Relaxed structures from a DFT study of interstitial Se inside the layer in free-standing monolayer MoSSe (Janus 2H)

They can include metastable forms and reference structures, such as a clean host or a free molecule. Learned potentials proposed many of the starting structures, and made any amorphous part.

A slab (Mo36S36Se37, charge +1, net moment 1 μB), relaxed in rev-vdW-DF2:
109
Lattice="19.416 0 0 -9.708 16.8147 0 0 0 19" pbc="T T F"
Se -7.76 15.691 7.511
Se -1.625 4.866 7.715
Se 0.019 7.541 7.749
Se -4.854 10.269 7.749
Se -1.617 10.286 7.732
Se 1.617 10.276 7.735
Se 3.186 13.028 7.749
Se -3.205 13.06 7.733
Se -0.009 13.071 7.732
Se 4.68 15.788 7.715
Se -1.612 15.884 7.748
Se 6.466 1.878 7.784
Se 9.712 1.881 7.766
Se 12.975 1.866 7.792
Se 14.58 4.644 7.792
Se 1.628 4.733 7.792
Se 4.856 4.653 7.798
Se 8.094 4.671 7.772
Se 11.333 4.667 7.772
Se -3.257 7.521 7.752
Se 3.257 7.48 7.763
Se 6.487 7.465 7.771
Se 9.71 7.47 7.772
Se 12.935 7.464 7.766
Se 4.858 10.254 7.763
Se 8.107 10.283 7.798
Se 11.315 10.276 7.784
Se -6.421 13.022 7.797
Se 6.423 13.039 7.792
Se -4.779 15.864 7.797
Se 1.565 15.875 7.752
Se 3.194 1.849 7.873
Se 16.307 1.794 7.935
Se 0.009 2.038 7.873
Se 9.703 13.126 7.874
Se 7.945 15.787 7.872
Mo -0.003 11.211 9.447
Mo 6.53 0.004 9.492
Mo 9.691 -0.001 9.467
Mo 4.871 2.79 9.52
Mo 8.098 2.807 9.483
Mo 11.334 2.798 9.48
Mo 14.579 2.792 9.52
Mo -1.583 3.228 9.546
Mo 3.249 5.642 9.495
Mo 6.483 5.604 9.486
Mo 9.714 5.602 9.479
Mo 12.952 5.6 9.48
Mo -3.248 5.688 9.486
Mo -0.001 5.726 9.491
Mo -4.861 8.423 9.467
Mo -1.618 8.449 9.457
Mo 1.632 8.442 9.464
Mo 4.864 8.402 9.477
Mo 8.096 8.399 9.486
Mo 11.327 8.398 9.483
Mo -3.221 11.205 9.454
Mo 3.213 11.181 9.464
Mo 6.446 11.181 9.495
Mo 9.727 11.203 9.52
Mo 12.97 11.158 9.493
Mo -4.771 13.965 9.478
Mo -1.607 14.001 9.454
Mo 1.582 13.991 9.457
Mo 4.748 13.952 9.491
Mo 6.119 16.572 9.546
Mo 3.157 16.783 9.486
Mo 18.129 0.741 9.615
Mo 1.648 2.955 9.57
Mo 7.973 13.911 9.57
Mo -7.943 13.989 9.556
Mo -6.379 16.699 9.556
Se -8.846 16.316 9.722
S 16.278 1.811 11.01
S 3.236 1.862 11.043
S 6.503 1.869 11.036
S 9.714 1.868 11.009
S 12.938 1.86 11.022
S 4.869 4.681 11.026
S 8.102 4.672 11.018
S 11.33 4.668 11.011
S 14.566 4.679 11.022
S -3.249 7.547 11.01
S 3.246 7.508 11.016
S 6.48 7.469 11.018
S 9.713 7.463 11.018
S 12.948 7.469 11.009
S 0.012 7.577 11.016
S 4.828 10.249 11.016
S 11.341 10.249 11.037
S -4.82 10.26 11.013
S -1.61 10.294 10.996
S 1.601 10.285 11.003
S 8.089 10.259 11.026
S -6.349 12.981 11.036
S -3.176 13.043 11.015
S 3.152 13.016 11.016
S -0.013 13.062 10.996
S 9.713 13.082 11.044
S -4.708 15.823 11.035
S -1.588 15.86 11.013
S 1.547 15.855 11.01
S -0.034 2.179 11.141
S 1.629 4.812 11.064
S -1.633 4.953 11.127
S 6.354 12.998 11.064
S 4.601 15.753 11.128
S 7.801 15.755 11.141
S -7.6 15.598 11.489

A slab (Mo36S36Se37), relaxed in rev-vdW-DF2:
109
Lattice="19.416 0 0 -9.708 16.8147 0 0 0 19" pbc="T T F"
Se 9.712 1.862 7.609
Se 8.088 4.674 7.609
Se 11.336 4.674 7.609
Se 6.449 1.853 7.664
Se 12.975 1.853 7.663
Se -1.599 4.627 7.75
Se 4.839 4.669 7.653
Se 14.585 4.668 7.652
Se -3.226 7.477 7.664
Se 0.004 7.459 7.677
Se 3.233 7.477 7.664
Se 6.468 7.491 7.653
Se 9.712 7.504 7.663
Se 12.956 7.491 7.652
Se -4.88 10.31 7.75
Se -1.626 10.282 7.677
Se 1.634 10.283 7.677
Se 4.888 10.31 7.75
Se -3.277 13.087 7.75
Se 0.004 13.071 7.664
Se 3.285 13.087 7.749
Se -1.625 15.865 7.652
Se 1.634 15.865 7.652
Se 3.195 1.843 7.813
Se 16.23 1.842 7.812
Se 1.607 4.628 7.75
Se 8.093 10.328 7.813
Se 11.33 10.328 7.813
Se -4.894 15.854 7.813
Se 4.904 15.854 7.812
Se 0.004 1.787 7.938
Se -6.538 13.119 7.938
Se 6.546 13.118 7.937
Se 9.713 13.152 8.281
Se -8.149 15.844 8.281
Se 8.159 15.843 8.28
Mo 9.712 0.002 9.336
Mo 8.103 2.808 9.322
Mo 11.321 2.807 9.321
Mo 6.478 5.604 9.337
Mo 9.712 5.595 9.322
Mo 12.946 5.604 9.336
Mo 6.527 -0.001 9.402
Mo 12.898 -0.001 9.401
Mo 4.882 2.848 9.402
Mo 14.542 2.847 9.401
Mo -3.243 5.627 9.387
Mo 0.004 5.635 9.427
Mo 3.25 5.628 9.387
Mo -4.836 8.387 9.387
Mo -1.609 8.41 9.377
Mo 1.617 8.41 9.377
Mo 4.844 8.387 9.387
Mo 8.067 8.364 9.401
Mo 11.357 8.364 9.401
Mo -3.205 11.194 9.427
Mo 0.004 11.204 9.377
Mo 3.213 11.195 9.427
Mo -1.589 14.01 9.387
Mo 1.598 14.01 9.387
Mo 3.405 0.095 9.621
Mo 16.021 0.094 9.62
Mo -1.611 2.863 9.564
Mo 1.619 2.863 9.565
Mo 9.712 11.02 9.62
Mo -6.414 11.182 9.565
Mo 6.422 11.182 9.564
Mo -4.798 13.979 9.565
Mo 4.808 13.98 9.564
Mo 0.004 0.318 9.955
Mo -7.81 13.853 9.956
Mo 7.82 13.853 9.955
S 6.533 1.901 10.898
S 9.712 1.881 10.855
S 12.892 1.901 10.897
S 4.895 4.717 10.909
S 8.105 4.664 10.855
S 11.319 4.664 10.855
S 14.53 4.717 10.908
S 6.454 7.419 10.909
S 9.712 7.408 10.897
S 12.97 7.418 10.909
S -3.222 7.479 10.919
S 0.004 7.51 10.931
S 3.229 7.479 10.92
S -1.582 10.257 10.931
S 1.59 10.257 10.931
S 0.005 13.066 10.919
S -1.555 15.889 10.909
S 1.564 15.889 10.909
S 16.07 2.029 11.05
S -1.646 4.793 10.988
S 1.653 4.793 10.988
S -4.76 10.187 10.988
S 4.768 10.188 10.988
S -3.11 13.044 10.988
S 3.119 13.045 10.988
S 4.662 15.899 11.05
S 3.354 2.03 11.051
S 8.011 10.096 11.05
S 11.413 10.096 11.05
Se 9.713 14.946 11.123
S -4.652 15.899 11.051
S 0.004 2.217 11.296
S -6.165 12.903 11.297
S 6.174 12.904 11.296
S 9.711 12.523 11.39
S -7.604 16.158 11.391
S 7.614 16.158 11.39

A slab (Mo36S36Se37, charge -1, net moment 1 μB), relaxed in rev-vdW-DF2:
109
Lattice="19.416 0 0 -9.708 16.8147 0 0 0 19" pbc="T T F"
Se -7.772 15.697 7.5
Se 9.714 1.883 7.726
Se 1.634 4.743 7.726
Se 8.09 4.672 7.741
Se 11.337 4.665 7.738
Se -1.624 4.864 7.674
Se -3.255 7.523 7.697
Se 0.017 7.538 7.697
Se 3.252 7.485 7.711
Se 6.484 7.466 7.735
Se 9.707 7.473 7.741
Se 12.935 7.461 7.727
Se -4.856 10.267 7.698
Se -1.62 10.288 7.674
Se 1.611 10.278 7.674
Se 4.851 10.254 7.71
Se 3.186 13.029 7.696
Se 6.415 13.026 7.724
Se -3.208 13.062 7.682
Se -0.013 13.073 7.674
Se 4.684 15.788 7.671
Se -1.613 15.887 7.699
Se 1.565 15.872 7.697
Se 6.455 1.885 7.753
Se 12.987 1.862 7.752
Se 4.849 4.649 7.763
Se 14.591 4.638 7.753
Se 8.105 10.29 7.762
Se 11.304 10.282 7.751
Se -6.424 13.024 7.761
Se -4.785 15.868 7.763
Se 3.191 1.827 7.855
Se 16.331 1.781 7.899
Se 0.029 2.042 7.859
Se 9.724 13.136 7.851
Se 7.958 15.766 7.86
Mo 8.1 2.804 9.446
Mo 11.342 2.793 9.439
Mo 6.475 5.606 9.45
Mo 9.716 5.6 9.444
Mo 12.96 5.596 9.44
Mo -3.236 5.705 9.439
Mo 0.007 5.732 9.443
Mo -4.854 8.423 9.419
Mo 4.851 8.408 9.429
Mo 8.09 8.404 9.449
Mo 11.33 8.398 9.445
Mo -1.619 8.456 9.401
Mo 1.627 8.452 9.407
Mo -6.434 11.153 9.449
Mo -3.218 11.203 9.399
Mo -0.006 11.213 9.387
Mo 3.201 11.178 9.406
Mo 6.419 11.184 9.45
Mo 4.746 13.941 9.441
Mo -4.761 13.958 9.437
Mo -1.603 14 9.399
Mo 1.575 13.988 9.4
Mo -0.013 16.807 9.418
Mo 3.151 16.767 9.438
Mo 4.863 2.794 9.494
Mo 14.6 2.78 9.476
Mo 1.656 3.019 9.541
Mo -1.582 3.223 9.507
Mo 3.232 5.663 9.451
Mo 9.72 11.206 9.492
Mo 7.922 13.868 9.537
Mo -7.921 13.984 9.539
Mo 6.126 16.571 9.505
Mo -6.365 16.683 9.542
Mo -3.168 16.811 9.45
Mo 18.151 0.73 9.584
Se -8.837 16.31 9.741
S -1.607 10.297 10.94
S 1.591 10.29 10.948
S -0.013 13.058 10.94
S 3.229 1.846 11.002
S 12.951 1.847 10.974
S 16.296 1.801 10.969
S 6.502 1.864 10.997
S 9.72 1.86 10.964
S 4.851 4.693 10.985
S 8.098 4.671 10.978
S 11.339 4.663 10.97
S 14.584 4.676 10.974
S 1.629 4.856 11.047
S 3.233 7.525 10.969
S 6.467 7.476 10.974
S 9.712 7.467 10.977
S 12.957 7.467 10.964
S -3.24 7.556 10.963
S 0.009 7.586 10.959
S -4.809 10.256 10.966
S 4.807 10.251 10.968
S 8.069 10.268 10.984
S 11.345 10.253 10.996
S -6.325 12.966 11.001
S -3.164 13.037 10.964
S 3.142 13.013 10.958
S 6.316 12.977 11.044
S 9.725 13.095 10.999
S -4.684 15.809 11.001
S 1.546 15.843 10.961
S -1.578 15.852 10.966
S -0.011 2.198 11.088
S -1.627 4.964 11.076
S 4.596 15.741 11.074
S 7.797 15.724 11.087
S -7.539 15.558 11.5
